Relaxed structures from a DFT study of an O vacancy near the interface of amorphous Al2O3 on bixbyite In2O3(001)

They can include metastable forms and reference structures, such as a clean host or a free molecule. Learned potentials proposed many of the starting structures, and made any amorphous part.

A periodic cell (Al44In48O137, charge -1, net moment 1 μB), relaxed in r2SCAN:
229
Lattice="10.1571 0 0 0 10.1571 0 0 0 26.5713" pbc="T T T"
O 6.492 4.044 0.095
O 1.95 4.51 0.245
O 3.879 9.472 0.332
In 2.673 7.769 0.942
In 7.874 2.701 1.108
In 0.085 4.963 1.076
In 7.603 7.758 1.137
In 0.21 9.831 1.058
In 5.286 0.576 1.244
In 2.706 2.794 1.228
In 5.351 5.442 1.255
O 9.317 1.249 2.079
O 1.2 6.444 2.133
O 6.311 9.104 2.126
O 4.204 4.038 2.215
O 4.009 6.802 2.325
O 1.725 9.176 2.399
O 3.666 1.348 2.536
O 8.74 4.143 2.469
O 6.797 6.345 2.516
O 9.078 8.663 2.454
O 6.507 1.753 2.61
O 1.373 3.648 2.668
In 7.833 0.134 3.32
In 2.661 5.259 3.316
In 0.489 7.776 3.648
In 9.984 2.685 3.677
In 5.522 7.773 3.671
In 4.928 2.693 3.76
In 2.669 0.17 3.987
In 7.806 5.242 4.058
O 1.362 1.725 4.831
O 6.455 3.697 4.822
O 9.117 6.83 4.804
O 4.011 8.746 4.758
O 8.754 1.282 4.865
O 3.67 4.162 4.9
O 1.742 6.377 4.886
O 6.802 9.209 4.853
O 6.334 6.46 5.235
O 1.257 9.128 5.207
O 4.109 1.357 5.274
O 9.227 4.051 5.254
In 0.169 0.515 6.224
In 2.7 2.731 6.225
In 7.793 2.717 6.225
In 5.234 4.926 6.237
In 0.174 5.609 6.227
In 2.687 7.803 6.22
In 7.774 7.803 6.213
In 5.243 9.992 6.207
O 6.352 1.387 7.186
O 1.288 4.082 7.215
O 4.12 6.469 7.213
O 9.209 9.14 7.202
O 1.733 1.306 7.588
O 9.131 1.753 7.644
O 6.821 4.155 7.557
O 8.759 6.389 7.565
O 6.433 8.778 7.629
O 3.658 9.231 7.556
O 4.04 3.697 7.675
O 1.365 6.856 7.675
In 7.771 0.192 8.403
In 2.71 5.279 8.448
In 0.516 2.736 8.756
In 5.598 2.738 8.767
In 4.893 7.821 8.757
In 9.977 7.809 8.78
In 2.712 0.203 9.108
In 7.792 5.275 9.092
O 4.048 1.765 9.911
O 9.142 3.695 9.877
O 6.45 6.863 9.853
O 6.831 1.318 9.951
O 1.739 4.163 9.998
O 3.654 6.428 10
O 1.349 8.797 9.984
O 8.738 9.245 9.964
O 6.394 4.096 10.311
O 4.126 9.188 10.329
O 1.276 1.397 10.363
O 9.223 6.465 10.355
In 5.247 0.573 11.315
In 2.72 2.723 11.329
In 7.812 2.752 11.291
In 0.161 4.9 11.312
In 5.286 5.644 11.287
In 7.769 7.809 11.311
In 2.735 7.869 11.339
In 0.103 10.054 11.282
O 4.173 4.076 12.173
O 6.34 9.167 12.244
O 9.209 1.394 12.399
O 1.268 6.489 12.357
O 6.82 6.399 12.628
O 6.462 1.849 12.652
O 8.791 4.134 12.659
O 4.056 6.919 12.73
O 9.235 8.78 12.682
O 3.664 1.332 12.781
O 1.383 3.676 12.761
In 7.709 0.162 13.447
In 2.769 5.286 13.376
In 2.457 9.965 13.837
In 4.922 2.732 13.866
In 0.355 7.588 13.902
In 10.077 2.71 13.965
In 5.506 7.817 13.979
In 7.824 5.269 14.153
O 3.791 4.228 14.813
O 8.85 6.926 14.918
O 7.014 8.972 14.879
O 4.078 9.202 14.996
O 1.22 1.318 15.089
O 6.694 3.585 15.103
O 8.739 1.149 15.205
O 5.825 1.235 15.191
O 2.087 6.271 15.232
O 6.037 6.161 15.252
O 9.323 4.123 15.354
O 1.079 8.813 15.447
Al 7.273 2.008 15.781
Al 7.992 8.079 15.973
Al 0.044 0.137 16.081
Al 4.701 0.262 16.133
Al 5.992 4.763 16.269
Al 3.035 4.912 16.284
O 1.575 3.856 16.412
O 3.565 1.489 16.681
Al 0.031 4.755 16.736
Al 1.652 7.293 16.675
Al 1.929 2.089 16.76
O 9.139 9.063 16.926
O 4.597 4.15 17.129
O 0.091 6.49 17.206
O 7.444 4.87 17.384
O 7.055 7.59 17.36
O 0.637 1.054 17.525
O 7.289 2.042 17.548
O 2.817 6.122 17.624
O 5.575 9.865 17.554
O 1.444 8.496 18.027
O 9.722 3.935 18.331
Al 7.966 3.46 18.404
Al 7.577 6.306 18.403
Al 9.849 8.132 18.372
O 2.344 2.8 18.53
Al 4.095 3.081 18.454
Al 5.827 8.278 18.557
Al 6.488 0.78 18.703
O 4.12 7.981 18.967
Al 0.745 0.708 19.272
O 4.996 1.778 19.384
Al 1.026 3.596 19.395
Al 3.341 6.178 19.383
O 6.174 6.558 19.373
Al 2.582 8.699 19.357
O 8.88 6.944 19.455
O 4.233 4.485 19.619
O 6.796 9.371 19.591
O 9.725 9.531 19.612
O 6.909 3.883 19.712
O 2.437 0.253 19.766
O 7.684 1.411 20.032
O 0.248 2.176 20.179
O 1.834 4.876 20.276
O 2.09 7.307 20.3
Al 5.907 5.272 20.563
Al 8.209 9.816 20.655
Al 3.919 0.991 20.766
Al 6.455 2.537 20.896
O 4.267 6.233 21.177
Al 8.539 6.764 21.257
Al 3.658 4.199 21.381
O 3.077 2.442 21.513
Al 9.235 2.246 21.576
Al 1.641 6.152 21.642
O 5.52 1.195 21.735
O 7.276 5.653 21.711
O 5.419 3.917 21.77
O 7.876 8.353 21.796
O 3.721 9.472 21.761
O 9.141 0.516 22.024
O 10.026 6.101 22.003
O 7.728 2.93 22.09
Al 3.975 7.692 22.168
O 0.13 3.369 22.508
O 2.49 4.651 22.687
Al 1.816 2.838 22.814
O 1.476 0.951 22.936
O 2.39 7.332 22.857
Al 6.911 4.226 23.064
Al 2.923 10.134 23.193
Al 6.927 8.28 23.341
Al 10.148 0.061 23.397
Al 9.935 4.936 23.401
Al 5.72 1.175 23.476
O 5.204 7.724 23.465
O 0.099 8.555 23.942
O 6.889 10.008 23.98
O 4.097 0.908 24.112
O 6.106 5.384 24.149
O 6.151 2.722 24.153
O 8.408 4.654 24.156
O 7.936 7.356 24.426
O 0.844 5.854 24.547
Al 1.746 7.694 24.538
O 1.657 3.13 24.591
O 2.486 9.341 24.652
O 9.486 1.048 24.775
Al 4.817 6.348 24.878
Al 2.321 4.854 25.129
O 4.101 4.577 25.289
Al 7.468 5.772 25.262
Al 7.919 0.348 25.371
O 3.126 6.803 25.433
Al 9.435 7.758 25.385
Al 0.467 2.243 25.571
Al 5.269 3.272 25.567
Al 3.227 0.47 25.741
O 6.008 6.732 26.27
O 0.87 8.057 26.309
O 8.604 9.14 26.292
O 4.223 2.009 26.42
O 1.596 1.165 26.516
O 6.942 1.181 26.507
O 9.589 3.228 26.542
O 8.782 6.331 26.531

A periodic cell (Al44In48O137, charge +1, net moment 1 μB), relaxed in r2SCAN:
229
Lattice="10.1571 0 0 0 10.1571 0 0 0 26.5713" pbc="T T T"
O 6.511 4.038 0.119
O 1.978 4.534 0.263
O 3.892 9.474 0.343
In 2.688 7.773 0.942
In 7.89 2.701 1.111
In 0.098 4.969 1.07
In 7.612 7.761 1.133
In 0.224 9.838 1.058
In 5.301 0.578 1.243
In 2.716 2.799 1.224
In 5.356 5.438 1.246
O 9.326 1.248 2.089
O 1.207 6.445 2.138
O 6.32 9.104 2.128
O 4.211 4.042 2.224
O 4.015 6.8 2.329
O 1.73 9.175 2.406
O 3.67 1.347 2.538
O 8.752 4.144 2.474
O 6.8 6.347 2.516
O 9.083 8.667 2.461
O 6.514 1.75 2.619
O 1.383 3.641 2.674
In 7.836 0.131 3.312
In 2.663 5.255 3.305
In 0.489 7.774 3.639
In 9.984 2.686 3.67
In 5.524 7.77 3.655
In 4.924 2.686 3.751
In 2.666 0.167 3.977
In 7.8 5.236 4.045
O 1.352 1.715 4.829
O 6.447 3.693 4.817
O 9.114 6.824 4.797
O 4.01 8.736 4.754
O 6.797 9.206 4.847
O 8.747 1.28 4.863
O 3.661 4.152 4.9
O 1.738 6.368 4.884
O 6.326 6.452 5.23
O 1.254 9.123 5.205
O 4.098 1.347 5.271
O 9.213 4.045 5.254
In 0.157 0.509 6.211
In 2.688 2.718 6.209
In 7.78 2.71 6.21
In 5.224 4.913 6.221
In 0.163 5.604 6.207
In 2.676 7.795 6.205
In 7.762 7.793 6.191
In 5.228 9.976 6.188
O 6.332 1.377 7.167
O 1.271 4.071 7.195
O 4.105 6.453 7.192
O 9.192 9.134 7.178
O 1.715 1.3 7.588
O 9.112 1.744 7.636
O 6.798 4.136 7.55
O 8.74 6.377 7.551
O 6.415 8.762 7.609
O 3.642 9.218 7.553
O 4.022 3.674 7.666
O 1.35 6.85 7.666
In 7.742 0.186 8.368
In 2.69 5.254 8.409
In 0.491 2.736 8.739
In 4.882 7.801 8.728
In 9.95 7.798 8.749
In 5.569 2.715 8.754
In 2.687 0.192 9.102
In 7.768 5.26 9.072
O 6.425 6.838 9.841
O 6.795 1.296 9.933
O 4.016 1.748 9.934
O 9.114 3.689 9.866
O 8.691 9.225 9.915
O 1.711 4.163 9.975
O 3.65 6.379 9.956
O 1.314 8.791 9.985
O 6.359 4.079 10.293
O 9.202 6.462 10.335
O 4.09 9.155 10.319
O 1.241 1.392 10.356
In 0.014 10.069 11.211
In 5.21 0.535 11.304
In 2.675 2.726 11.324
In 7.761 2.742 11.266
In 0.135 4.914 11.288
In 5.259 5.613 11.275
In 2.713 7.785 11.256
In 7.739 7.795 11.285
O 4.141 4.051 12.185
O 6.319 9.147 12.226
O 9.15 1.401 12.367
O 1.246 6.519 12.385
O 6.399 1.822 12.631
O 8.732 4.153 12.628
O 6.786 6.392 12.624
O 9.206 8.782 12.625
O 1.345 3.723 12.727
O 4.019 6.89 12.69
O 3.56 1.291 12.817
In 7.681 0.145 13.429
In 2.739 5.295 13.407
In 4.905 2.735 13.849
In 9.977 2.791 13.892
In 0.318 7.631 13.904
In 5.498 7.763 13.948
In 7.803 5.291 14.157
In 2.547 0.184 14.326
O 3.741 4.179 14.816
O 8.839 6.948 14.923
O 6.976 8.975 14.882
O 4.125 9.061 14.976
O 1.043 1.583 15.108
O 6.683 3.579 15.09
O 0.939 9.192 15.08
O 5.76 1.244 15.205
O 8.64 1.161 15.182
O 9.304 4.176 15.332
O 6.025 6.131 15.275
O 2.163 6.327 15.314
Al 7.209 2.008 15.787
Al 10.078 0.27 16.03
Al 7.983 8.103 15.969
Al 4.755 0.125 16.099
O 3.3 1.141 16.259
Al 6.04 4.738 16.303
Al 3.085 4.846 16.317
O 1.573 3.896 16.463
Al 1.889 2.111 16.743
Al 10.15 4.72 16.751
Al 1.746 7.056 16.88
O 9.182 9.062 16.877
O 4.641 4.038 17.126
O 0.109 6.444 17.233
O 7.484 4.854 17.411
O 7.084 7.596 17.372
O 0.612 1.073 17.523
O 7.278 2.047 17.547
O 5.575 9.87 17.575
O 2.911 5.993 17.724
O 1.496 8.457 17.948
O 9.75 3.896 18.348
Al 9.868 8.156 18.34
Al 7.992 3.423 18.449
Al 7.612 6.306 18.417
O 2.449 2.766 18.477
Al 4.174 3.176 18.591
Al 5.861 8.276 18.583
Al 6.502 0.795 18.716
O 4.146 7.976 18.961
Al 0.764 0.717 19.269
Al 2.601 8.7 19.331
O 5.001 1.773 19.373
Al 1.103 3.586 19.381
O 6.205 6.563 19.388
O 8.916 6.965 19.448
Al 3.428 6.208 19.467
O 6.826 9.39 19.596
O 9.76 9.532 19.585
O 2.458 0.247 19.741
O 6.918 3.89 19.731
O 4.304 4.532 19.694
O 7.722 1.442 20.008
O 0.321 2.184 20.189
O 1.892 4.855 20.298
O 2.107 7.306 20.275
Al 5.968 5.297 20.613
Al 8.249 9.83 20.654
Al 3.951 0.991 20.778
Al 6.52 2.551 20.934
O 4.316 6.28 21.211
Al 8.592 6.786 21.262
O 3.123 2.454 21.523
Al 3.718 4.207 21.454
Al 9.311 2.268 21.598
Al 1.676 6.161 21.645
O 5.565 1.211 21.734
O 7.337 5.671 21.728
O 5.477 3.936 21.814
O 7.917 8.372 21.796
O 3.75 9.498 21.768
O 9.19 0.531 22.007
O 10.07 6.115 22.007
O 7.794 2.942 22.106
Al 4.014 7.728 22.21
O 0.185 3.397 22.524
O 2.546 4.667 22.728
Al 1.859 2.852 22.841
O 1.502 0.973 22.944
O 2.417 7.352 22.851
Al 6.961 4.225 23.1
Al 2.947 0.002 23.201
Al 6.969 8.294 23.347
Al 0.019 0.071 23.401
Al 9.97 4.96 23.415
Al 5.752 1.182 23.484
O 5.244 7.746 23.492
O 0.129 8.568 23.948
O 6.926 10.021 23.98
O 4.125 0.926 24.118
O 6.191 2.727 24.167
O 8.449 4.663 24.178
O 6.143 5.395 24.163
O 7.974 7.368 24.434
Al 1.774 7.705 24.537
O 1.695 3.141 24.616
O 0.877 5.875 24.56
O 2.516 9.352 24.653
O 9.51 1.06 24.775
Al 4.855 6.362 24.892
Al 2.359 4.873 25.145
O 4.142 4.591 25.327
Al 7.506 5.791 25.27
Al 7.946 0.359 25.377
O 3.157 6.813 25.434
Al 9.469 7.771 25.394
Al 0.489 2.251 25.576
Al 5.298 3.27 25.582
Al 3.247 0.475 25.749
O 6.043 6.743 26.287
O 0.899 8.075 26.32
O 8.631 9.151 26.303
O 4.242 2.011 26.43
O 1.611 1.168 26.529
O 6.961 1.18 26.516
O 8.811 6.343 26.544
O 9.613 3.228 26.556

A periodic cell (Al44In48O137, charge +2), relaxed in r2SCAN:
229
Lattice="10.1571 0 0 0 10.1571 0 0 0 26.5713" pbc="T T T"
O 6.518 4.032 0.123
O 1.992 4.534 0.283
O 3.899 9.471 0.35
In 2.699 7.77 0.945
In 7.9 2.696 1.11
In 0.104 4.966 1.076
In 7.62 7.758 1.133
In 0.234 9.835 1.059
In 5.312 0.574 1.242
In 2.725 2.789 1.23
In 5.365 5.432 1.25
O 9.335 1.244 2.095
O 1.214 6.438 2.149
O 6.327 9.098 2.132
O 4.219 4.038 2.231
O 4.021 6.795 2.335
O 1.735 9.169 2.414
O 3.679 1.338 2.544
O 8.76 4.137 2.479
O 6.807 6.344 2.52
O 9.089 8.663 2.466
O 6.523 1.744 2.623
O 1.393 3.628 2.687
In 7.842 0.125 3.31
In 2.668 5.248 3.307
In 0.493 7.768 3.64
In 4.93 2.677 3.749
In 9.988 2.677 3.67
In 5.527 7.764 3.653
In 2.67 0.158 3.977
In 7.803 5.228 4.042
O 1.352 1.702 4.842
O 6.449 3.684 4.822
O 9.12 6.816 4.8
O 4.014 8.726 4.768
O 8.749 1.27 4.872
O 3.661 4.141 4.908
O 1.74 6.357 4.9
O 6.801 9.201 4.851
O 6.33 6.444 5.233
O 1.259 9.114 5.216
O 4.099 1.337 5.277
O 9.213 4.036 5.261
In 0.157 0.499 6.211
In 2.688 2.702 6.205
In 7.781 2.702 6.207
In 5.227 4.902 6.211
In 0.161 5.596 6.204
In 2.676 7.788 6.209
In 7.766 7.785 6.18
In 5.227 9.966 6.182
O 6.326 1.369 7.171
O 1.265 4.058 7.197
O 4.104 6.439 7.187
O 9.196 9.124 7.186
O 1.711 1.29 7.615
O 9.109 1.734 7.646
O 6.791 4.122 7.558
O 8.74 6.367 7.553
O 6.416 8.751 7.606
O 3.642 9.205 7.583
O 4.019 3.649 7.668
O 1.357 6.848 7.699
In 7.731 0.18 8.351
In 2.692 5.223 8.382
In 0.485 2.729 8.74
In 4.896 7.782 8.712
In 9.938 7.784 8.748
In 5.565 2.702 8.753
In 2.685 0.187 9.124
In 7.759 5.251 9.066
O 6.79 1.282 9.939
O 9.108 3.681 9.873
O 3.688 6.314 9.926
O 6.422 6.833 9.855
O 8.662 9.205 9.896
O 4.011 1.743 9.969
O 1.709 4.155 9.979
O 1.296 8.793 10.058
O 6.344 4.071 10.302
O 9.187 6.453 10.332
O 1.235 1.384 10.393
O 4.061 9.13 10.354
In 2.708 7.677 11.16
In 10.092 10.094 11.167
In 5.211 0.524 11.308
In 2.666 2.747 11.341
In 7.743 2.746 11.269
In 0.131 4.918 11.28
In 5.262 5.601 11.291
In 7.739 7.78 11.294
O 4.122 4.071 12.24
O 6.325 9.146 12.234
O 1.247 6.561 12.319
O 9.139 1.412 12.37
O 6.378 1.822 12.638
O 8.719 4.167 12.624
O 6.758 6.399 12.639
O 9.227 8.772 12.606
O 1.34 3.765 12.747
O 3.99 6.921 12.685
O 3.516 1.301 12.841
In 7.691 0.139 13.431
In 2.699 5.354 13.465
In 4.904 2.778 13.853
In 9.959 2.822 13.891
In 0.326 7.596 13.949
In 5.482 7.777 13.956
In 7.79 5.304 14.159
In 2.563 0.298 14.418
O 3.755 4.275 14.868
O 8.793 6.97 14.906
O 6.944 9.009 14.901
O 0.854 9.369 14.852
O 4.102 9.097 14.97
O 1.041 1.678 15.146
O 6.675 3.599 15.086
O 1.887 6.581 15.125
O 8.624 1.194 15.165
O 5.723 1.283 15.215
O 9.297 4.199 15.329
O 6.015 6.151 15.302
Al 7.19 2.023 15.787
Al 10.062 0.31 15.999
Al 7.972 8.124 15.965
Al 4.764 0.131 16.116
O 3.298 1.163 16.309
Al 6.069 4.752 16.324
O 1.574 3.928 16.465
Al 3.183 4.658 16.468
Al 1.862 2.122 16.781
Al 10.128 4.72 16.763
Al 1.731 7.028 16.829
O 9.225 9.058 16.826
O 4.716 3.946 17.169
O 0.103 6.43 17.253
O 7.513 4.848 17.419
O 7.121 7.603 17.385
O 0.602 1.068 17.527
O 7.278 2.035 17.543
O 2.96 5.995 17.616
O 5.592 9.857 17.573
O 1.516 8.443 17.889
O 9.753 3.868 18.344
Al 9.886 8.146 18.321
Al 7.644 6.305 18.424
O 2.468 2.796 18.461
Al 7.996 3.397 18.463
Al 4.209 3.124 18.65
Al 5.875 8.257 18.588
Al 6.519 0.775 18.722
O 4.152 7.947 18.925
Al 0.766 0.703 19.276
Al 2.616 8.696 19.283
O 5.011 1.721 19.387
Al 1.103 3.588 19.387
O 6.222 6.548 19.375
Al 3.41 6.194 19.452
O 8.939 6.965 19.455
O 6.834 9.377 19.603
O 9.766 9.519 19.566
O 2.467 0.238 19.718
O 6.904 3.869 19.726
O 4.303 4.524 19.691
O 7.738 1.435 19.999
O 0.342 2.178 20.191
O 1.886 4.9 20.226
O 2.111 7.32 20.245
Al 5.985 5.296 20.613
Al 8.264 9.816 20.657
Al 3.97 0.967 20.799
Al 6.543 2.538 20.949
O 4.324 6.279 21.196
Al 8.612 6.783 21.268
O 3.143 2.454 21.508
Al 3.755 4.204 21.465
Al 9.335 2.261 21.608
Al 1.687 6.169 21.626
O 5.586 1.206 21.747
O 7.358 5.663 21.72
O 5.499 3.934 21.817
O 7.932 8.366 21.799
O 3.763 9.497 21.769
O 9.214 0.52 21.999
O 10.089 6.112 22.007
O 7.818 2.937 22.108
Al 4.029 7.723 22.207
O 0.204 3.397 22.516
O 2.541 4.669 22.677
Al 1.877 2.854 22.837
O 2.428 7.354 22.838
O 1.52 0.975 22.944
Al 6.986 4.22 23.107
Al 2.96 10.153 23.208
Al 0.037 0.067 23.404
Al 9.997 4.959 23.417
Al 6.984 8.29 23.353
Al 5.768 1.175 23.498
O 5.258 7.739 23.488
O 0.144 8.564 23.951
O 6.942 10.016 23.985
O 4.137 0.924 24.122
O 6.208 2.724 24.169
O 8.472 4.662 24.177
O 6.163 5.392 24.164
O 7.989 7.366 24.438
Al 1.788 7.698 24.532
O 1.706 3.157 24.613
O 0.899 5.877 24.562
O 2.529 9.345 24.656
O 9.525 1.061 24.771
Al 4.871 6.356 24.892
Al 2.371 4.883 25.174
O 4.152 4.585 25.315
Al 7.524 5.788 25.272
Al 7.963 0.356 25.38
O 3.17 6.805 25.434
Al 9.484 7.77 25.399
Al 0.503 2.255 25.572
Al 5.308 3.266 25.583
Al 3.257 0.471 25.754
O 6.055 6.737 26.29
O 0.913 8.072 26.326
O 8.647 9.15 26.308
O 4.252 2.007 26.435
O 1.622 1.169 26.527
O 6.973 1.175 26.517
O 8.825 6.34 26.549
O 9.626 3.226 26.56

A periodic cell (Al44In48O137, charge +2), relaxed in HSE06:
229
Lattice="10.1571 0 0 0 10.1571 0 0 0 26.5713" pbc="T T T"
O 9.604 3.227 -0.002
O 6.462 3.995 0.175
O 1.968 4.51 0.28
O 3.88 9.487 0.365
In 2.691 7.784 0.953
In 7.884 2.692 1.118
In 0.095 4.957 1.085
In 7.623 7.762 1.144
In 0.224 9.845 1.076
In 5.304 0.575 1.246
In 2.721 2.792 1.243
In 5.365 5.436 1.268
O 9.323 1.246 2.108
O 6.323 9.097 2.133
O 4.2 4.052 2.246
O 1.202 6.431 2.156
O 4.013 6.799 2.334
O 1.72 9.172 2.422
O 8.752 4.135 2.484
O 6.803 6.351 2.527
O 9.082 8.671 2.478
O 3.671 1.344 2.555
O 6.506 1.734 2.631
O 1.386 3.627 2.695
In 7.831 0.13 3.317
In 2.655 5.249 3.314
In 0.486 7.766 3.643
In 9.982 2.678 3.676
In 5.522 7.771 3.655
In 4.92 2.682 3.752
In 2.665 0.16 3.983
In 7.798 5.229 4.046
O 1.346 1.701 4.85
O 6.441 3.688 4.823
O 9.114 6.813 4.804
O 4.011 8.731 4.772
O 8.746 1.276 4.874
O 3.656 4.141 4.916
O 1.732 6.361 4.901
O 6.793 9.201 4.853
O 6.325 6.446 5.232
O 1.257 9.116 5.216
O 4.093 1.339 5.279
O 9.204 4.04 5.261
In 0.152 0.501 6.211
In 2.684 2.702 6.208
In 7.775 2.706 6.206
In 5.22 4.905 6.21
In 0.155 5.597 6.205
In 2.67 7.791 6.209
In 7.76 7.787 6.179
In 5.221 9.97 6.183
O 6.324 1.371 7.17
O 1.262 4.061 7.199
O 4.096 6.44 7.186
O 9.188 9.127 7.182
O 1.705 1.293 7.62
O 9.106 1.736 7.641
O 6.784 4.125 7.556
O 8.736 6.372 7.552
O 6.409 8.758 7.601
O 3.637 9.204 7.585
O 4.016 3.654 7.668
O 1.349 6.848 7.695
In 7.726 0.185 8.343
In 2.686 5.225 8.379
In 0.479 2.732 8.738
In 5.561 2.708 8.749
In 4.891 7.784 8.705
In 9.933 7.787 8.742
In 2.68 0.191 9.125
In 7.754 5.255 9.061
O 6.416 6.834 9.848
O 6.787 1.295 9.928
O 9.104 3.688 9.87
O 3.685 6.319 9.919
O 8.661 9.21 9.882
O 4.007 1.744 9.971
O 1.7 4.157 9.974
O 1.293 8.798 10.059
O 6.342 4.077 10.295
O 9.181 6.457 10.324
O 4.053 9.136 10.349
O 1.23 1.385 10.391
In 2.708 7.676 11.148
In 10.08 10.1 11.153
In 5.215 0.529 11.293
In 2.66 2.755 11.338
In 7.736 2.755 11.265
In 0.125 4.925 11.273
In 5.258 5.604 11.284
In 7.734 7.785 11.284
O 4.114 4.082 12.235
O 6.332 9.161 12.216
O 1.249 6.572 12.317
O 9.127 1.418 12.36
O 6.366 1.826 12.624
O 8.715 4.174 12.617
O 6.751 6.406 12.626
O 9.224 8.781 12.584
O 1.332 3.78 12.736
O 3.985 6.927 12.678
O 3.501 1.323 12.848
In 7.689 0.143 13.419
In 2.695 5.366 13.463
In 4.896 2.782 13.842
In 9.956 2.832 13.878
In 0.323 7.611 13.939
In 5.479 7.783 13.944
In 7.785 5.31 14.149
In 2.564 0.312 14.418
O 0.853 9.389 14.814
O 3.751 4.29 14.862
O 8.792 6.974 14.88
O 6.946 9.005 14.877
O 4.109 9.118 14.948
O 1.026 1.687 15.136
O 6.665 3.605 15.076
O 1.869 6.589 15.122
O 8.611 1.195 15.156
O 5.714 1.299 15.213
O 9.285 4.196 15.316
O 6.027 6.157 15.289
Al 7.183 2.031 15.782
Al 7.968 8.118 15.948
Al 10.058 0.313 15.978
Al 4.76 0.141 16.107
O 3.287 1.167 16.294
Al 6.057 4.758 16.31
O 1.562 3.928 16.457
Al 3.171 4.656 16.464
Al 1.85 2.123 16.77
Al 10.112 4.713 16.751
Al 1.707 7.011 16.83
O 9.228 9.053 16.799
O 4.706 3.955 17.164
O 0.079 6.42 17.243
O 7.495 4.857 17.415
O 7.119 7.616 17.379
O 0.601 1.06 17.513
O 7.269 2.042 17.541
O 2.944 5.991 17.612
O 5.58 9.868 17.57
O 1.499 8.425 17.892
O 9.738 3.866 18.332
Al 9.867 8.157 18.309
O 2.458 2.799 18.449
Al 7.636 6.315 18.416
Al 7.979 3.409 18.454
Al 4.198 3.131 18.645
Al 5.866 8.265 18.581
Al 6.504 0.786 18.723
O 4.143 7.947 18.913
Al 0.758 0.705 19.264
Al 2.606 8.692 19.277
O 4.995 1.729 19.388
Al 1.092 3.591 19.373
Al 3.399 6.195 19.449
O 6.216 6.556 19.368
O 8.928 6.976 19.447
O 9.75 9.529 19.549
O 6.823 9.387 19.596
O 2.454 0.232 19.713
O 6.897 3.872 19.725
O 4.295 4.529 19.687
O 7.722 1.439 20.007
O 0.329 2.182 20.174
O 1.876 4.907 20.205
O 2.117 7.324 20.251
Al 5.977 5.305 20.609
Al 8.255 9.823 20.649
Al 3.957 0.975 20.802
Al 6.529 2.549 20.951
O 4.315 6.282 21.191
Al 8.604 6.791 21.261
O 3.129 2.459 21.504
Al 3.745 4.208 21.455
Al 9.319 2.263 21.595
Al 1.686 6.167 21.622
O 7.35 5.671 21.712
O 5.567 1.221 21.75
O 5.49 3.946 21.814
O 7.922 8.375 21.793
O 3.751 9.507 21.774
O 9.215 0.524 21.992
O 10.085 6.121 21.998
O 7.805 2.94 22.111
Al 4.018 7.726 22.204
O 0.188 3.402 22.498
O 2.521 4.671 22.652
Al 1.858 2.863 22.827
O 2.424 7.353 22.841
O 1.515 0.984 22.952
Al 6.981 4.231 23.108
Al 2.956 0.006 23.215
Al 6.971 8.31 23.346
Al 0.031 0.08 23.406
Al 10.002 4.967 23.406
Al 5.755 1.192 23.501
O 5.254 7.741 23.479
O 0.146 8.58 23.961
O 6.93 10.032 23.985
O 4.129 0.933 24.131
O 6.195 2.737 24.178
O 8.472 4.694 24.166
O 6.165 5.401 24.172
O 7.985 7.408 24.44
Al 1.788 7.702 24.535
O 1.674 3.173 24.599
O 0.903 5.884 24.555
O 2.531 9.349 24.659
O 9.513 1.069 24.772
Al 4.863 6.35 24.901
Al 2.354 4.884 25.179
Al 7.53 5.836 25.248
O 4.135 4.589 25.295
Al 7.954 0.362 25.382
Al 9.485 7.799 25.408
O 3.166 6.811 25.451
Al 0.49 2.267 25.577
Al 5.287 3.269 25.591
Al 3.243 0.48 25.762
O 6.054 6.723 26.296
O 0.912 8.087 26.336
O 8.647 9.167 26.323
O 4.232 2.01 26.443
O 1.606 1.181 26.532
O 6.966 1.169 26.528
O 8.819 6.36 26.544
